Relaxed surfaces of MgV2O4 (Fd-3m)

Miller indices refer to the conventional cell with roughly a = 8.4 Å. A slab's termination, or an adsorbate's site, needn't be the most stable one. Unless it was free, the lattice is the bulk crystal's, which may come from another functional.

A (100) slab (12 Mg, 48 O and 24 V atoms), relaxed in r2SCAN:
84
Lattice="8.3347 0 0 0.0177 8.5165 0 0 0 27.0621" pbc="T T F"
Mg 8.004 6.706 8.12
O 6.385 2.344 8.246
O 8.108 4.422 8.211
O 2.004 6.583 8.245
O 3.961 8.359 8.254
O 0.053 0.108 8.354
O 1.882 1.989 8.385
V 6.185 4.232 8.447
O 4.269 4.464 8.398
O 6.095 6.33 8.381
V 4.039 6.418 8.411
V 2.095 0.071 8.46
V 8.288 2.252 8.477
Mg 5.207 1.06 9.193
Mg 1.21 5.145 9.347
O 8.239 6.468 10.261
V 8.312 0.032 10.352
O 1.976 0.122 10.412
O 0.081 2.11 10.363
V 2.127 2.133 10.377
V 4.207 4.247 10.379
O 6.184 4.363 10.388
O 4.227 6.315 10.366
V 6.214 6.407 10.409
O 4.116 2.163 10.454
O 2.217 4.112 10.525
O 6.32 8.484 10.474
Mg 7.295 3.227 11.492
Mg 3.123 7.46 11.484
V 4.181 2.112 12.447
O 2.169 2.208 12.409
O 4.1 4.167 12.413
V 8.338 6.398 12.423
O 6.345 6.457 12.379
O 8.256 8.397 12.384
V 6.209 0.017 12.463
O 6.174 2.052 12.536
V 2.109 4.228 12.526
O 4.235 0.072 12.586
O 0.092 4.383 12.573
O 1.997 6.282 12.562
Mg 1.024 1.056 13.51
Mg 5.206 5.334 13.53
O 6.154 0.109 14.475
O 4.256 2.009 14.472
V 6.272 2.164 14.52
O 2.008 4.343 14.508
O 0.082 6.322 14.453
O 8.258 2.216 14.64
O 6.345 4.187 14.642
V 0.017 4.28 14.601
V 2.055 6.378 14.575
V 4.176 8.51 14.614
O 4.088 6.513 14.653
O 2.18 8.45 14.658
Mg 7.282 7.439 15.549
Mg 3.127 3.168 15.553
O 6.383 2.283 16.526
O 8.296 4.228 16.598
O 6.16 6.271 16.637
O 2.15 6.424 16.562
V 2.08 8.501 16.632
O 0.051 0.048 16.691
O 2.01 2.03 16.652
V 0.038 2.155 16.674
O 4.249 4.285 16.675
V 6.297 4.261 16.679
V 4.157 6.358 16.687
O 4.087 8.446 16.759
Mg 5.368 1.251 17.702
Mg 1.058 5.335 17.857
O 1.955 0.076 18.646
V 2.023 2.151 18.594
V 4.121 4.139 18.561
V 6.267 6.351 18.592
V 8.212 8.471 18.573
O 0.097 1.902 18.658
O 6.048 4.414 18.652
O 4.213 6.269 18.674
O 3.939 1.989 18.826
O 2.216 4.041 18.801
O 8.131 6.554 18.798
O 6.087 8.307 18.821
Mg 3.872 8.194 18.934

A (100) slab (6 Mg, 24 O and 12 V atoms, net moment 2 μB), relaxed in r2SCAN with the first 14 atoms held:
42
Lattice="5.952 0 0 -0.1287 5.963 0 0 0 26.1062" pbc="T T F"
O 1.499 4.457 11.447
V 2.976 0 11.536
V 2.912 2.981 11.536
O 4.236 4.502 11.465
O 1.587 1.461 11.606
O 4.324 1.506 11.624
Mg -0.096 4.476 12.58
O 2.898 2.879 13.535
O 2.973 0.129 13.554
V 1.454 1.495 13.619
V 4.43 1.495 13.619
O 0.01 0.111 13.703
O 5.887 2.862 13.684
Mg 2.875 4.477 14.659
O 1.204 1.388 7.366
O 4.66 1.45 7.368
V -0.041 2.948 7.504
O 1.196 4.462 7.534
O 4.613 4.497 7.48
V 5.915 0.033 7.6
Mg 2.945 1.487 8.282
V 1.426 4.486 9.435
V 4.334 4.493 9.423
O 2.92 3.065 9.53
O 5.859 3.16 9.472
O -0.126 5.864 9.472
O 2.879 5.852 9.503
Mg -0.032 1.535 10.534
O 1.269 1.511 15.62
V -0.059 3.011 15.705
O 4.502 4.438 15.729
V -0.119 5.923 15.727
O 4.527 1.506 15.795
O 1.315 4.412 15.807
Mg 2.72 1.509 16.812
V 4.451 4.475 17.675
O 0.014 3.14 17.802
V 1.651 4.506 17.786
O 0.005 5.849 17.754
O 3.35 0.006 17.965
Mg 4.946 1.476 18.013
O 3.217 3.052 17.957

A (311) slab (10 Mg, 40 O and 20 V atoms, net moment 0.7 μB), relaxed in r2SCAN with the first 24 atoms held:
70
Lattice="5.9644 0 0 -2.7807 9.8539 0 0 0 27.119" pbc="T T F"
V 4.501 0.465 11.742
O -0.064 1.843 12.313
O 3.149 1.836 12.289
O 1.669 6.875 12.337
O -1.298 6.829 12.491
Mg 1.616 4.952 12.689
V 4.565 3.161 13.001
V 0.193 8.088 13.001
V 3.175 8.088 13.001
Mg 1.55 1.371 13.312
O 1.683 9.348 13.51
O 0.017 4.486 13.712
O 3.23 4.48 13.688
O -1.284 9.302 13.664
V -1.335 5.858 14.259
O 0.064 7.235 14.83
O 3.277 7.229 14.806
O 4.578 2.413 14.854
O 1.611 2.367 15.007
Mg 4.525 0.49 15.205
V 0.12 3.627 15.517
V 3.102 3.627 15.517
V -1.271 8.554 15.517
Mg 1.678 6.764 15.829
O 2.947 1.327 7.177
O -1.326 6.021 7.335
O 1.648 5.988 7.486
Mg 4.67 4.189 7.814
V 3.211 7.109 8.034
V 0.139 7.063 8.053
V 1.885 2.292 8.17
Mg 4.032 0.343 8.404
O -1.276 8.345 8.43
O 0.298 3.423 8.51
O 1.669 8.353 8.591
O 3.059 3.692 8.699
V 1.609 4.993 9.182
O 1.593 1.373 9.799
O 0.22 6.261 9.829
O 2.999 6.332 9.839
O 4.61 1.406 9.909
Mg -1.351 9.301 10.143
V 0.119 2.666 10.465
V 3.118 2.654 10.506
V 1.627 7.617 10.516
Mg -1.38 5.811 10.85
O 1.589 3.946 10.961
O 4.621 3.892 11.143
O 0.301 8.941 11.14
O 3.059 8.919 11.213
O -1.355 4.899 16.062
O 1.631 4.865 16.112
O 0.194 0.047 16.17
O 0.178 9.853 16.271
V 1.627 1.37 16.797
O 0.267 2.758 17.332
O 3.002 2.791 17.422
O -1.252 7.821 17.41
O 1.811 7.746 17.528
Mg -1.419 5.883 17.784
V 1.661 4.167 17.878
V 3.307 9.159 17.99
Mg 4.626 2.125 18.143
V 0.294 9.042 18.149
O 1.586 0.395 18.529
O 4.635 0.308 18.629
O 0.245 5.277 18.645
O 2.897 5.523 18.791
V 1.427 6.627 18.989
O 0.611 7.901 19.775

A (310) slab (16 Mg, 64 O and 32 V atoms, net moment 2.5 μB), relaxed in r2SCAN with the first 42 atoms held:
112
Lattice="8.5166 0 0 -0.0174 13.1748 0 0 0 24.6161" pbc="T T F"
O 4.139 1.932 10.549
O 0.054 8.511 10.532
V 2.125 1.977 10.639
Mg 3.185 5.269 10.636
V 2.116 8.564 10.639
Mg 1.048 11.859 10.641
O 0.111 2.021 10.728
O 4.179 8.617 10.745
O 6.466 4.043 11.235
V 8.508 3.953 11.298
O 2.199 10.437 11.331
V 4.241 10.541 11.298
O 6.283 10.645 11.264
O 2.033 3.864 11.361
O 8.389 5.885 11.867
O 4.303 12.464 11.85
Mg 5.314 2.638 11.959
V 6.374 5.93 11.957
O 4.36 5.975 12.046
Mg 7.434 9.222 11.954
V 6.366 12.517 11.957
O 8.428 12.571 12.063
O 6.466 1.215 12.65
V 8.508 1.319 12.616
O 2.033 1.424 12.582
V 4.241 7.907 12.616
O 2.199 7.996 12.553
O 6.283 7.817 12.679
O 0.054 3.243 13.168
O 4.122 9.839 13.186
Mg 3.185 0.001 13.272
V 2.116 3.296 13.275
Mg 1.048 6.591 13.278
V 2.107 9.883 13.275
O 4.179 3.349 13.382
O 0.093 9.928 13.364
V 4.241 5.273 13.934
O 6.283 5.377 13.9
O 6.449 11.95 13.871
V 8.491 11.86 13.934
O 2.199 5.169 13.968
O 2.016 11.771 13.997
O 5.913 5.166 7.333
O 2.453 5.455 7.281
O 6.817 11.769 7.336
O 1.793 12.072 7.292
V 4.307 5.617 7.643
V 8.425 12.201 7.644
O 0.101 0.779 7.956
O 4.149 7.371 7.963
O 4.13 0.728 8.121
Mg 1.298 4.187 8.14
O 0.111 7.313 8.122
Mg 2.944 10.775 8.133
V 2.09 0.66 8.152
V 2.158 7.258 8.152
O 2.244 2.572 8.609
O 1.979 9.191 8.624
V 4.321 2.495 8.696
O 6.178 2.753 8.736
V 8.441 9.075 8.689
O 6.575 9.363 8.74
O 4.234 4.51 9.169
O -0.007 11.116 9.169
Mg 7.388 1.402 9.333
V 6.344 4.589 9.269
Mg 5.385 7.988 9.33
V 6.402 11.182 9.27
O 8.405 4.628 9.364
O 4.349 11.237 9.355
V 8.467 6.58 9.931
V 4.273 13.17 9.933
O 2.223 0.07 9.957
O 6.43 6.467 10.01
O 2 6.641 9.984
O 6.323 13.059 10.021
V 6.363 0.619 14.511
V 6.383 7.223 14.544
O 8.45 0.582 14.575
O 4.321 0.741 14.639
Mg 7.501 4.027 14.635
O 4.287 7.169 14.567
Mg 5.243 10.603 14.631
O 8.434 7.311 14.663
O 2.211 2.773 15.232
O 6.374 2.545 15.289
V 4.258 2.627 15.305
O 6.388 9.152 15.301
V 8.496 9.239 15.344
O 2.019 9.389 15.308
V 2.058 4.695 15.85
V 2.153 11.299 15.795
O 4.113 4.539 15.871
O 0.07 11.184 15.867
Mg 1.1 1.444 16.037
O 0.174 4.691 16.049
O 4.101 11.326 16.037
Mg 3.129 8.042 16.058
V 0.091 6.612 16.434
V 4.115 0.005 16.453
O 6.544 6.503 16.468
O 6.136 13.138 16.463
O 2.16 6.418 16.617
O 2.156 13.05 16.621
Mg 4.666 6.077 16.849
Mg 7.977 12.669 16.853
V 6.421 1.819 16.987
V 6.336 8.356 16.969
O 4.479 1.837 17.149
O 8.241 8.39 17.235
O 8.185 1.357 17.404
O 4.57 7.954 17.415

A (111) slab (12 Mg, 48 O and 24 V atoms), relaxed in r2SCAN:
84
Lattice="5.9644 0 0 0.146 10.2449 0 0 0 29.0833" pbc="T T F"
V 4.504 7.695 7.427
Mg 1.541 5.974 8.149
Mg 4.512 0.929 8.153
O 5.916 6.933 8.43
O 4.576 9.307 8.414
O 3.13 6.91 8.483
O 0.113 1.812 8.624
O 2.96 1.834 8.691
O 1.525 4.227 8.747
O 4.387 4.258 8.652
O 1.56 9.394 8.695
V 2.95 3.367 9.602
V 5.959 3.412 9.649
V 1.443 0.87 9.657
V 4.516 5.878 9.694
V 3.017 8.594 9.695
V 6.064 8.564 9.706
O 4.535 7.679 10.693
O 1.495 2.541 10.772
O 4.474 2.723 10.866
O 3.102 4.964 10.883
O 5.853 5.063 10.864
O 1.557 7.767 10.869
O 0.184 10.163 10.872
O 2.969 10.18 10.85
Mg 4.406 0.874 11.522
Mg 1.515 5.915 11.534
V 4.459 4.248 12.147
V 1.541 9.341 12.104
Mg 1.444 2.513 12.721
Mg 4.49 7.65 12.676
O 2.889 8.569 13.346
O 1.35 0.659 13.369
O 3.037 3.423 13.417
O 5.806 3.445 13.363
O 4.387 5.813 13.379
O 0.129 8.535 13.388
O 4.323 0.801 13.47
O 1.414 5.918 13.481
V 4.39 2.493 14.542
V 5.91 5.06 14.542
V 1.481 7.616 14.542
V 3.016 10.171 14.541
V 5.994 10.171 14.528
V 2.933 5.061 14.555
O 4.457 4.186 15.613
O 1.548 9.313 15.602
O 2.974 1.541 15.72
O 5.743 1.564 15.666
O 1.466 4.328 15.715
O 2.833 6.696 15.696
O 6.037 6.663 15.737
O 4.539 9.418 15.704
Mg 1.372 2.474 16.362
Mg 4.436 7.582 16.408
V 4.322 0.738 16.936
V 1.421 5.891 16.979
Mg 1.447 9.317 17.55
Mg 4.374 4.112 17.561
O 5.678 0.022 18.2
O 4.306 2.264 18.218
O 2.778 5.068 18.211
O 5.958 5.052 18.233
O 1.405 7.465 18.214
O 3.073 10.169 18.219
O 1.321 2.445 18.311
O 4.392 7.553 18.39
V 2.821 1.574 19.434
V 1.373 4.117 19.426
V 5.909 6.638 19.389
V 2.862 6.667 19.377
V 4.411 9.354 19.389
V 5.83 1.619 19.481
O 1.291 0.76 20.336
O 4.393 0.729 20.432
O 5.82 3.153 20.392
O 1.402 5.837 20.389
O 2.703 3.175 20.459
O 5.796 8.322 20.601
O 4.351 5.924 20.669
O 3.011 8.298 20.653
Mg 4.268 4.058 20.931
Mg 1.421 9.258 20.934
V 4.422 7.537 21.657
